Relaxed point defects in HgIn2S4 (Fd-3m)

Each is one defect in a periodic cell, named by the atoms that it adds and removes. Nearby atoms may have rearranged, and its site needn't be the most stable one. Unless it was free, the lattice is the bulk crystal's, which may come from another functional.

One In vacancy (Hg10In19S40, net moment 1 μB), relaxed in r2SCAN:
69
Lattice="-10.9412 0 0 5.4706 10.9412 5.4706 -5.4706 5.4706 -10.9412" pbc="T T T"
In -10.999 5.508 -10.896
S -8.372 5.537 -10.889
Hg -15.064 6.959 -9.404
S -8.249 7.9 -8.363
In -8.166 5.317 -8.278
S -10.839 5.469 -8.304
S -5.53 5.288 -8.117
In -10.831 8.04 -8.024
S -13.468 8.418 -8.036
In -3.089 10.958 -7.989
S -10.131 10.855 -7.753
Hg -12.447 4.029 -6.874
Hg -6.871 9.284 -6.756
S -8.763 11.006 -6.336
S -8.056 5.33 -5.623
S -2.499 10.884 -5.555
S -5.746 13.779 -5.575
In -5.433 5.425 -5.5
S -10.981 8.359 -5.538
In -8.38 13.928 -5.516
S -2.831 5.605 -5.358
In -2.589 8.299 -5.366
S -10.836 13.494 -5.427
S -5.303 8.073 -5.336
Hg -4.252 12.108 -4.33
Hg -9.665 6.734 -4.24
S 0.169 10.961 -3.045
S -8.3 2.723 -2.886
S -8.332 13.437 -2.932
In -0.052 13.536 -2.865
S -5.371 5.568 -2.842
S -2.867 8.135 -2.778
In -10.929 2.771 -2.744
In -2.738 5.522 -2.726
In -5.529 8.194 -2.72
S -5.734 10.82 -2.657
S -2.66 13.687 -2.704
S -2.621 2.889 -2.606
S -11.044 5.37 -2.579
S -8.143 8.249 -2.569
In -8.365 10.858 -2.398
Hg -1.183 9.725 -1.396
Hg -6.819 4.116 -1.296
S -0.104 13.751 -0.194
S -8.124 0.064 -0.099
S -0.118 2.843 -0.092
S -2.63 5.343 -0.101
S -5.612 8.337 -0.09
In -2.743 13.673 -0.086
In -2.749 2.677 -0.011
In -0.004 5.453 0.041
In -5.469 10.975 -0.014
In -8.244 8.125 0.087
S -8.103 10.79 0.094
S -2.845 11.068 0.066
S -5.381 13.584 0.091
S 0.081 8.089 0.153
S -5.356 2.682 0.25
S -8.307 5.531 0.28
Hg -3.846 7.12 1.159
Hg 1.306 12.44 1.412
S -5.344 11.11 2.607
S -0.114 5.6 2.674
S 2.617 8.073 2.711
In -2.71 11.093 2.708
In 0.005 8.291 2.767
S -2.606 8.512 2.812
S -0.103 10.916 2.892
Hg 4.278 9.647 4.218
